Relaxed structures from a DFT study of these cases:
- interstitial H in Ni3Al (Pm-3m)
- a neutral Al vacancy in Ni3Al (Pm-3m)
- H trapped at a vacancy of Al in Ni3Al (Pm-3m)
- a neutral Ni vacancy in Ni3Al (Pm-3m)
- H trapped at a vacancy of Ni in Ni3Al (Pm-3m)
- H migration by the interstitial mechanism in Ni3Al (Pm-3m)

They can include metastable forms, forms that only their symmetry keeps from distorting, and reference structures, such as a clean host or a free molecule. Many lattices were held, and may come from another functional. Learned potentials proposed many of the starting structures, and made any amorphous part.

A supercell (27 Al, 1 H and 81 Ni atoms), relaxed in r2SCAN:
109
Lattice="10.5702 0 0 0 10.5702 0 0 0 10.5702" pbc="T T T"
Al 7.045 10.568 -0.001
H 1.76 1.762 1.763
Ni 3.555 1.763 1.762
Ni 7.045 1.762 1.762
Ni 10.537 1.762 1.762
Ni 5.288 3.529 1.762
Ni 8.804 3.529 1.762
Ni 1.761 3.556 1.761
Ni 3.528 5.288 1.762
Ni 7.045 5.287 1.762
Ni 10.565 5.288 1.762
Ni 1.761 7.045 1.762
Ni 5.286 7.045 1.762
Ni 8.806 7.045 1.762
Ni 3.528 8.804 1.762
Ni 7.045 8.806 1.762
Ni 10.565 8.805 1.762
Ni 1.762 10.539 1.762
Ni 5.287 10.567 1.762
Ni 8.804 10.566 1.762
Ni 5.289 1.761 3.53
Ni 8.804 1.762 3.53
Al 3.533 3.532 3.534
Al 7.046 3.525 3.525
Al 10.561 3.533 3.534
Ni 1.761 5.288 3.529
Ni 5.288 5.288 3.527
Ni 8.804 5.288 3.527
Al 3.524 7.046 3.525
Al 7.046 7.046 3.525
Al 10.568 7.046 3.525
Ni 1.761 8.805 3.529
Ni 5.288 8.805 3.527
Ni 8.804 8.805 3.527
Al 3.532 10.561 3.533
Al 7.046 10.568 3.525
Al 10.561 10.561 3.533
Ni 1.762 1.762 3.555
Ni 3.529 1.761 5.29
Ni 7.045 1.762 5.288
Ni 10.565 1.762 5.289
Ni 1.762 3.529 5.289
Ni 5.289 3.526 5.29
Ni 8.804 3.526 5.289
Ni 3.526 5.288 5.289
Ni 7.045 5.287 5.287
Ni 10.567 5.289 5.289
Ni 1.761 7.045 5.287
Ni 5.286 7.045 5.287
Ni 8.806 7.046 5.287
Ni 3.526 8.804 5.288
Ni 7.045 8.806 5.287
Ni 10.568 8.805 5.288
Ni 1.761 10.566 5.289
Ni 5.288 10.567 5.289
Ni 8.804 10.568 5.289
Ni 1.761 1.761 7.046
Ni 5.287 1.761 7.046
Ni 8.805 1.761 7.046
Al 3.524 3.525 7.047
Al 7.046 3.525 7.048
Al 10.568 3.525 7.047
Ni 1.761 5.287 7.046
Ni 5.286 5.287 7.046
Ni 8.806 5.287 7.046
Al 3.524 7.047 7.047
Al 7.046 7.047 7.047
Al 10.568 7.047 7.047
Ni 1.761 8.806 7.046
Ni 5.286 8.806 7.046
Ni 8.806 8.806 7.046
Al 3.524 10.568 7.047
Al 7.046 10.568 7.047
Al 10.568 10.568 7.047
Ni 3.528 1.761 8.805
Ni 7.045 1.761 8.807
Ni 10.565 1.762 8.804
Ni 1.76 3.529 8.804
Ni 5.288 3.526 8.805
Ni 8.804 3.526 8.805
Ni 3.525 5.288 8.805
Ni 7.045 5.287 8.807
Ni 10.567 5.288 8.805
Ni 1.761 7.046 8.807
Ni 5.286 7.045 8.807
Ni 8.806 7.046 8.807
Ni 3.526 8.805 8.806
Ni 7.045 8.806 8.807
Ni 10.568 8.805 8.805
Ni 1.761 10.566 8.805
Ni 5.288 10.568 8.806
Ni 8.804 10.568 8.805
Ni 1.761 1.762 10.538
Ni 5.288 1.762 10.567
Ni 8.804 1.761 10.566
Al 3.531 3.532 10.561
Al 7.046 3.525 10.569
Al 10.561 3.532 10.561
Ni 1.761 5.289 10.566
Ni 5.288 5.288 10.568
Ni 8.805 5.288 10.568
Al 3.524 7.046 10.569
Al 7.046 7.046 10.569
Al 10.568 7.046 10.569
Ni 1.761 8.805 10.567
Ni 5.287 8.805 10.569
Ni 8.804 8.805 10.569
Al 3.532 10.561 10.562
Al 10.56 10.561 10.56

A supercell (26 Al, 1 H and 81 Ni atoms), relaxed in r2SCAN:
108
Lattice="10.5702 0 0 0 10.5702 0 0 0 10.5702" pbc="T T T"
Ni 8.834 8.834 -0.001
H 1.733 1.734 1.735
Ni 10.531 1.738 1.739
Ni 10.565 8.829 1.735
Ni 1.738 10.531 1.739
Ni 8.828 10.565 1.735
Ni 3.546 1.755 1.756
Ni 7.05 1.754 1.755
Ni 1.754 3.546 1.756
Ni 5.287 3.524 1.758
Ni 8.81 3.522 1.756
Ni 3.524 5.287 1.758
Ni 7.047 5.286 1.758
Ni 10.565 5.286 1.758
Ni 5.285 7.048 1.758
Ni 1.753 7.051 1.755
Ni 8.812 7.051 1.754
Ni 3.521 8.81 1.756
Ni 7.05 8.813 1.754
Ni 5.286 10.566 1.758
Ni 1.754 1.755 3.547
Ni 5.287 1.757 3.526
Ni 8.81 1.754 3.523
Al 3.527 3.527 3.528
Al 7.049 3.52 3.521
Al 10.559 3.522 3.523
Ni 1.757 5.287 3.526
Ni 5.287 5.287 3.525
Ni 8.806 5.288 3.523
Al 3.519 7.049 3.521
Al 7.05 7.05 3.52
Al 10.567 7.055 3.515
Ni 1.754 8.81 3.523
Ni 5.287 8.807 3.523
Ni 8.81 8.811 3.52
Al 3.522 10.56 3.523
Al 7.055 10.568 3.515
Al 10.56 10.56 3.521
Ni 3.524 1.757 5.288
Ni 7.047 1.757 5.287
Ni 10.565 1.757 5.287
Ni 1.757 3.524 5.288
Ni 5.287 3.524 5.288
Ni 8.806 3.522 5.289
Ni 3.523 5.287 5.288
Ni 7.046 5.286 5.287
Ni 10.567 5.288 5.289
Ni 1.757 7.048 5.287
Ni 5.286 7.047 5.287
Ni 8.809 7.049 5.287
Ni 3.522 8.807 5.289
Ni 7.048 8.809 5.287
Ni 10.567 8.809 5.287
Ni 1.756 10.566 5.287
Ni 5.287 10.567 5.289
Ni 8.808 10.567 5.287
Ni 5.285 1.757 7.049
Ni 1.757 5.286 7.049
Ni 5.286 5.286 7.048
Ni 8.809 5.286 7.05
Ni 5.286 8.809 7.05
Ni 1.753 1.754 7.052
Ni 8.812 1.753 7.052
Al 3.519 3.52 7.05
Al 7.05 3.519 7.051
Al 10.567 3.514 7.056
Al 3.519 7.05 7.051
Al 7.051 7.051 7.052
Al 10.567 7.057 7.058
Ni 1.753 8.813 7.052
Ni 8.814 8.814 7.054
Al 3.513 10.568 7.056
Al 7.056 10.568 7.058
Al 10.567 10.568 7.054
Ni 10.565 1.734 8.83
Ni 3.521 1.755 8.811
Ni 7.05 1.753 8.814
Ni 1.754 3.522 8.811
Ni 5.287 3.522 8.808
Ni 8.81 3.518 8.812
Ni 3.522 5.288 8.808
Ni 7.048 5.286 8.811
Ni 10.567 5.286 8.81
Ni 5.286 7.049 8.811
Ni 1.753 7.05 8.814
Ni 8.814 7.052 8.815
Ni 3.518 8.811 8.812
Ni 7.052 8.814 8.815
Ni 10.568 8.834 8.835
Ni 1.734 10.565 8.83
Ni 5.286 10.568 8.81
Ni 8.834 10.569 8.835
Ni 1.738 1.738 10.533
Ni 8.829 1.734 10.566
Ni 5.286 1.757 10.567
Al 3.522 3.522 10.561
Al 7.055 3.514 10.569
Al 10.56 3.52 10.561
Ni 1.756 5.286 10.567
Ni 5.287 5.288 10.568
Ni 8.809 5.286 10.568
Al 3.513 7.055 10.569
Al 7.057 7.057 10.569
Al 10.567 7.053 10.569
Ni 1.734 8.829 10.566
Ni 5.286 8.809 10.568
Al 3.519 10.561 10.562
Al 7.053 10.568 10.569

A supercell (26 Al, 1 H and 81 Ni atoms), relaxed in r2SCAN:
108
Lattice="10.5702 0 0 0 10.5702 0 0 0 10.5702" pbc="T T T"
Ni 5.283 1.758 0.001
Al 3.513 3.516 0
Al 7.052 3.518 -0.001
Ni 1.76 5.288 -0.001
Ni 5.284 5.286 -0.001
Ni 8.811 5.287 0.001
Al 3.513 7.056 -0.001
Al 7.054 7.058 0
Ni 1.738 8.831 0
Ni 5.282 8.809 -0.001
H 9.888 0.689 0.682
Ni 0.031 1.738 1.736
Ni 0.009 8.818 1.742
Ni 8.834 10.541 1.736
Ni 1.755 10.562 1.739
Ni 5.282 -0.001 1.759
Ni 3.515 1.757 1.757
Ni 7.048 1.755 1.756
Ni 1.754 3.523 1.759
Ni 5.284 3.521 1.759
Ni 8.814 3.521 1.756
Ni -0.001 5.287 1.759
Ni 3.522 5.285 1.759
Ni 7.049 5.286 1.759
Ni 1.759 7.048 1.756
Ni 5.286 7.048 1.759
Ni 8.813 7.055 1.757
Ni 3.521 8.81 1.756
Ni 7.048 8.816 1.759
Al 3.512 -0.001 3.516
Ni 1.754 1.759 3.523
Ni 5.284 1.758 3.522
Ni 8.815 1.755 3.519
Al 0.001 3.517 3.518
Al 3.519 3.52 3.521
Al 7.05 3.519 3.52
Ni 1.76 5.287 3.524
Ni 5.285 5.284 3.523
Ni 8.811 5.286 3.522
Al 3.521 7.049 3.521
Al 0 7.058 3.516
Al 7.049 7.05 3.521
Ni 1.758 8.812 3.52
Ni 5.282 8.81 3.523
Ni 8.811 8.816 3.522
Al 0.004 10.565 3.524
Al 7.053 10.569 3.517
Ni 8.811 0 5.287
Ni -0.001 1.758 5.287
Ni 3.522 1.758 5.285
Ni 7.049 1.758 5.286
Ni 1.759 3.522 5.288
Ni 5.285 3.522 5.285
Ni 8.811 3.521 5.286
Ni 0.001 5.286 5.286
Ni 3.523 5.285 5.286
Ni 7.047 5.284 5.285
Ni 1.76 7.049 5.287
Ni 5.285 7.047 5.286
Ni 8.812 7.048 5.285
Ni 0.001 8.81 5.288
Ni 3.521 8.81 5.287
Ni 7.047 8.81 5.287
Ni 1.76 10.569 5.288
Ni 5.284 10.568 5.286
Ni 1.758 1.755 7.049
Ni 5.286 1.758 7.048
Al 3.521 3.519 7.05
Ni 1.76 5.286 7.049
Ni 5.284 5.285 7.047
Ni 8.811 5.284 7.048
Al 7.049 7.049 7.049
Ni 5.283 8.81 7.049
Ni 8.815 8.811 7.049
Al 7.054 0 7.058
Ni 8.813 1.757 7.055
Al 0 3.516 7.058
Al 7.049 3.52 7.051
Al 0.001 7.056 7.057
Al 3.519 7.051 7.051
Ni 1.755 8.814 7.053
Al 0.001 10.568 7.052
Al 3.513 10.569 7.057
Ni 1.737 -0.001 8.833
Ni 0.009 1.742 8.82
Ni 3.521 1.755 8.811
Ni 7.047 1.758 8.817
Ni 1.758 3.52 8.813
Ni 5.282 3.522 8.811
Ni 8.811 3.522 8.817
Ni 0.001 5.287 8.81
Ni 3.521 5.286 8.811
Ni 7.047 5.287 8.811
Ni 5.283 7.049 8.81
Ni 8.814 7.048 8.811
Ni 1.755 7.052 8.815
Ni 0 8.831 8.832
Ni 3.517 8.814 8.815
Ni 7.05 8.812 8.812
Ni 5.283 10.569 8.81
Ni 8.831 10.563 8.818
Ni 8.832 1.736 10.541
Ni 1.753 1.74 10.561
Al 0.003 3.524 10.566
Al 0.001 7.052 10.569
Ni 8.829 8.819 10.56
Al 3.518 10.568 10.568
Al 7.047 10.565 10.567

A supercell (26 Al, 1 H and 81 Ni atoms), relaxed in r2SCAN:
108
Lattice="10.5702 0 0 0 10.5702 0 0 0 10.5702" pbc="T T T"
Ni 5.285 1.758 0.001
Al 3.515 3.515 0
Al 7.054 3.515 0
Ni 1.758 5.285 0.002
Ni 5.285 5.285 0.001
Ni 8.811 5.285 0.001
Al 3.515 7.054 0
Al 7.055 7.055 0.001
Ni 5.285 8.811 0.002
H 10.568 0.001 1.298
Ni 1.733 0.002 1.715
Ni 8.837 0 1.715
Ni 10.568 1.734 1.714
Ni 0.001 8.836 1.715
Ni 5.284 -0.001 1.759
Ni 3.514 1.752 1.758
Ni 7.055 1.752 1.758
Ni 1.752 3.515 1.758
Ni 5.285 3.519 1.76
Ni 8.817 3.515 1.757
Ni -0.001 5.285 1.76
Ni 3.519 5.285 1.76
Ni 7.05 5.285 1.76
Ni 1.752 7.055 1.758
Ni 5.284 7.051 1.76
Ni 8.818 7.055 1.758
Ni 3.514 8.818 1.757
Ni 7.055 8.818 1.758
Al 3.509 0 3.516
Al 7.061 -0.001 3.515
Ni 1.754 1.754 3.522
Ni 5.284 1.757 3.522
Ni 8.816 1.754 3.522
Al -0.001 3.509 3.515
Al 3.519 3.519 3.52
Al 7.051 3.519 3.52
Ni 1.757 5.285 3.522
Ni 5.285 5.285 3.522
Ni 8.813 5.285 3.521
Al 0 7.061 3.516
Al 3.518 7.051 3.521
Al 7.051 7.051 3.52
Ni 1.754 8.816 3.523
Ni 5.284 8.813 3.521
Ni 8.816 8.816 3.522
Al 0 -0.001 3.558
Ni 1.762 0 5.294
Ni 5.285 -0.001 5.285
Ni 8.808 -0.001 5.294
Ni 0 1.762 5.294
Ni 3.521 1.758 5.287
Ni 7.049 1.758 5.287
Ni 1.758 3.521 5.287
Ni 5.285 3.522 5.284
Ni 8.812 3.521 5.287
Ni -0.001 5.285 5.285
Ni 3.522 5.285 5.284
Ni 7.047 5.285 5.284
Ni 1.758 7.049 5.287
Ni 5.285 7.047 5.284
Ni 8.812 7.049 5.287
Ni 0 8.808 5.294
Ni 3.521 8.812 5.287
Ni 7.049 8.812 5.286
Ni 5.285 1.759 7.047
Al 3.52 3.52 7.049
Al 7.049 3.52 7.049
Ni 1.759 5.285 7.047
Ni 5.285 5.285 7.046
Ni 8.81 5.285 7.047
Al 3.52 7.049 7.049
Al 7.049 7.049 7.049
Ni 5.285 8.81 7.047
Al 0 0 7.058
Al 3.515 0 7.059
Al 7.055 0 7.059
Ni 1.756 1.756 7.055
Ni 8.813 1.756 7.055
Al -0.001 3.515 7.059
Al 0 7.055 7.06
Ni 1.756 8.813 7.056
Ni 8.813 8.813 7.055
Ni 1.738 0 8.834
Ni 5.285 -0.001 8.811
Ni 8.832 0 8.834
Ni 0 1.737 8.834
Ni 3.522 1.757 8.812
Ni 7.047 1.757 8.812
Ni 1.757 3.523 8.812
Ni 5.285 3.522 8.81
Ni 8.812 3.522 8.812
Ni -0.001 5.285 8.811
Ni 3.522 5.285 8.811
Ni 7.047 5.285 8.81
Ni 1.757 7.047 8.812
Ni 5.285 7.047 8.81
Ni 8.812 7.047 8.812
Ni 0 8.832 8.834
Ni 3.523 8.813 8.812
Ni 7.047 8.813 8.812
Al 3.518 0 10.565
Al 7.051 -0.001 10.566
Ni 8.82 1.75 10.556
Ni 1.75 1.75 10.557
Al -0.001 3.519 10.566
Al 0 7.051 10.565
Ni 1.75 8.82 10.557
Ni 8.819 8.82 10.556

A supercell (26 Al, 1 H and 81 Ni atoms), relaxed in r2SCAN:
108
Lattice="10.5702 0 0 0 10.5702 0 0 0 10.5702" pbc="T T T"
Al 7.038 0.004 -0.001
Ni 8.838 1.747 -0.001
Ni 8.819 5.274 0
Al 0.004 7.039 0
Ni 8.824 8.826 0.001
Ni 8.828 0.001 1.744
Ni 10.562 1.744 1.748
H 1.778 1.779 1.701
Ni -0.001 8.832 1.742
Ni 1.743 10.563 1.745
Ni 5.277 0 1.758
Ni 3.531 1.757 1.766
Ni 7.043 1.758 1.753
Ni 1.761 3.53 1.767
Ni 5.275 3.52 1.759
Ni 8.816 3.52 1.754
Ni 0.002 5.275 1.758
Ni 3.518 5.276 1.758
Ni 7.045 5.282 1.754
Ni 1.757 7.046 1.75
Ni 5.281 7.045 1.754
Ni 8.813 7.043 1.752
Ni 3.521 8.817 1.751
Ni 7.043 8.811 1.753
Ni 1.761 1.76 3.538
Ni 5.3 1.76 3.529
Ni 8.8 1.757 3.524
Al 3.534 3.534 3.538
Al 7.048 3.526 3.515
Al 10.559 3.529 3.531
Ni 1.76 5.3 3.528
Ni 5.288 5.289 3.522
Ni 8.804 5.288 3.519
Al 3.524 7.048 3.515
Al 7.048 7.048 3.518
Al 10.566 7.05 3.515
Ni 1.758 8.801 3.523
Ni 5.286 8.803 3.52
Ni 8.809 8.807 3.522
Al 3.529 10.559 3.531
Al 7.049 10.564 3.517
Al 10.561 10.561 3.538
Ni 3.529 1.763 5.28
Ni 7.054 1.763 5.291
Ni 10.568 1.761 5.278
Ni 1.761 3.529 5.279
Ni 5.295 3.527 5.288
Ni 8.801 3.525 5.287
Ni 3.525 5.295 5.289
Ni 7.047 5.288 5.288
Ni 10.567 5.293 5.288
Ni 5.286 7.047 5.289
Ni 8.806 7.048 5.289
Ni 1.762 7.055 5.292
Ni 3.523 8.802 5.288
Ni 7.048 8.805 5.289
Ni 10.569 8.806 5.287
Ni 1.761 10.567 5.28
Ni 5.292 10.567 5.288
Ni 8.806 10.568 5.288
Al -0.001 0 7.035
Al 3.52 -0.001 7.042
Ni 1.758 1.759 7.037
Ni 5.293 1.761 7.045
Al 3.523 3.524 7.035
Al 10.568 3.52 7.04
Ni 1.759 5.292 7.047
Ni 8.812 1.758 7.052
Al 7.05 3.524 7.058
Ni 5.285 5.286 7.051
Ni 8.808 5.285 7.055
Al 3.521 7.05 7.06
Al 7.048 7.048 7.056
Al 10.568 7.051 7.059
Ni 1.757 8.815 7.056
Ni 5.283 8.807 7.055
Ni 8.813 8.811 7.053
Al 7.05 10.567 7.057
Ni 1.74 0.027 8.834
Ni 5.275 0.004 8.811
Ni 8.83 0.003 8.829
Ni 0.018 1.743 8.829
Ni 3.504 1.76 8.798
Ni 7.045 1.758 8.815
Ni 1.757 3.5 8.801
Ni 5.274 3.518 8.808
Ni 8.822 3.518 8.817
Ni 0.003 5.272 8.813
Ni 3.515 5.273 8.809
Ni 7.047 5.281 8.814
Ni 1.755 7.046 8.818
Ni 5.279 7.046 8.814
Ni 8.815 7.043 8.817
Ni 0.001 8.835 8.832
Ni 3.517 8.824 8.818
Ni 7.043 8.813 8.816
Ni 0.015 0.022 10.56
Al 3.498 0.032 10.567
Ni 5.261 1.762 10.566
Al 0.03 3.495 10.568
Al 3.493 3.492 10.563
Al 7.046 3.515 10.568
Ni 1.76 5.258 10.567
Ni 5.274 5.275 10.568
Al 3.514 7.046 10.567
Al 7.05 7.049 10.569
Ni 1.744 8.844 10.568
Ni 5.275 8.818 10.568

A supercell (27 Al, 1 H and 80 Ni atoms), relaxed in r2SCAN:
108
Lattice="10.5702 0 0 0 10.5702 0 0 0 10.5702" pbc="T T T"
Al 7.045 0.006 -0.001
Al 7.046 3.517 -0.001
Ni 5.275 5.276 -0.001
Ni 8.816 5.276 -0.001
Al 0.005 7.046 -0.001
Al 3.516 7.046 -0.001
Al 7.046 7.046 0
Ni 5.276 8.816 -0.001
Ni 8.816 8.816 0
H 1.76 1.76 1.686
Ni 5.276 0.001 1.758
Ni 8.816 0.001 1.758
Ni 3.53 1.761 1.769
Ni 7.044 1.761 1.755
Ni 10.56 1.761 1.77
Ni 1.76 3.53 1.769
Ni 5.275 3.522 1.758
Ni 8.816 3.523 1.758
Ni 0.001 5.276 1.758
Ni 3.521 5.276 1.758
Ni 7.045 5.282 1.756
Ni 1.761 7.045 1.755
Ni 5.282 7.045 1.756
Ni 8.81 7.045 1.756
Ni 0.001 8.816 1.758
Ni 3.522 8.816 1.758
Ni 7.045 8.81 1.756
Ni 1.761 10.561 1.77
Ni 1.761 1.761 3.541
Ni 5.297 1.761 3.529
Ni 8.794 1.761 3.529
Al 3.533 3.533 3.539
Al 7.045 3.527 3.517
Al 10.558 3.534 3.539
Ni 1.761 5.296 3.529
Ni 5.287 5.287 3.524
Ni 8.804 5.287 3.523
Al 3.526 7.046 3.517
Al 7.046 7.046 3.52
Al 10.566 7.046 3.517
Ni 1.761 8.794 3.529
Ni 5.287 8.805 3.523
Ni 8.805 8.805 3.523
Al 3.533 10.559 3.539
Al 7.045 10.566 3.517
Al 10.559 10.559 3.54
Ni 3.529 1.762 5.284
Ni 7.044 1.762 5.291
Ni 10.565 1.762 5.284
Ni 1.761 3.529 5.284
Ni 5.291 3.527 5.29
Ni 8.8 3.526 5.289
Ni 3.526 5.292 5.289
Ni 7.045 5.287 5.288
Ni 10.567 5.292 5.29
Ni 1.761 7.045 5.291
Ni 5.286 7.045 5.288
Ni 8.805 7.045 5.288
Ni 3.526 8.8 5.289
Ni 7.045 8.805 5.288
Ni 10.567 8.8 5.289
Ni 1.761 10.565 5.284
Ni 5.291 10.567 5.29
Ni 8.8 10.568 5.289
Ni 1.76 1.761 7.042
Ni 5.29 1.762 7.049
Ni 8.8 1.761 7.048
Al 3.524 3.525 7.039
Al 10.567 3.525 7.038
Ni 1.761 5.291 7.049
Ni 1.761 8.801 7.048
Al 3.524 10.567 7.038
Al 10.567 10.568 7.037
Al 7.046 3.526 7.058
Ni 5.285 5.285 7.052
Ni 8.806 5.285 7.052
Al 3.526 7.046 7.058
Al 7.046 7.046 7.054
Al 10.566 7.046 7.058
Ni 5.285 8.807 7.052
Ni 8.807 8.807 7.051
Al 7.045 10.567 7.058
Ni 1.76 0.017 8.801
Ni 5.275 0.002 8.812
Ni 8.816 0.002 8.812
Ni 0.016 1.76 8.801
Ni 3.501 1.76 8.802
Ni 7.045 1.761 8.815
Ni 1.76 3.502 8.802
Ni 5.274 3.52 8.812
Ni 8.816 3.521 8.812
Ni 0.002 5.275 8.812
Ni 3.52 5.275 8.812
Ni 7.044 5.282 8.815
Ni 1.761 7.045 8.815
Ni 5.282 7.045 8.815
Ni 8.809 7.045 8.815
Ni 0.001 8.817 8.812
Ni 3.521 8.817 8.812
Ni 7.045 8.81 8.815
Al 0.03 0.03 10.565
Al 3.491 0.03 10.564
Ni 5.26 1.761 10.567
Ni 8.831 1.761 10.568
Al 0.029 3.492 10.564
Al 3.491 3.492 10.564
Ni 1.761 5.261 10.567
Ni 1.761 8.831 10.567
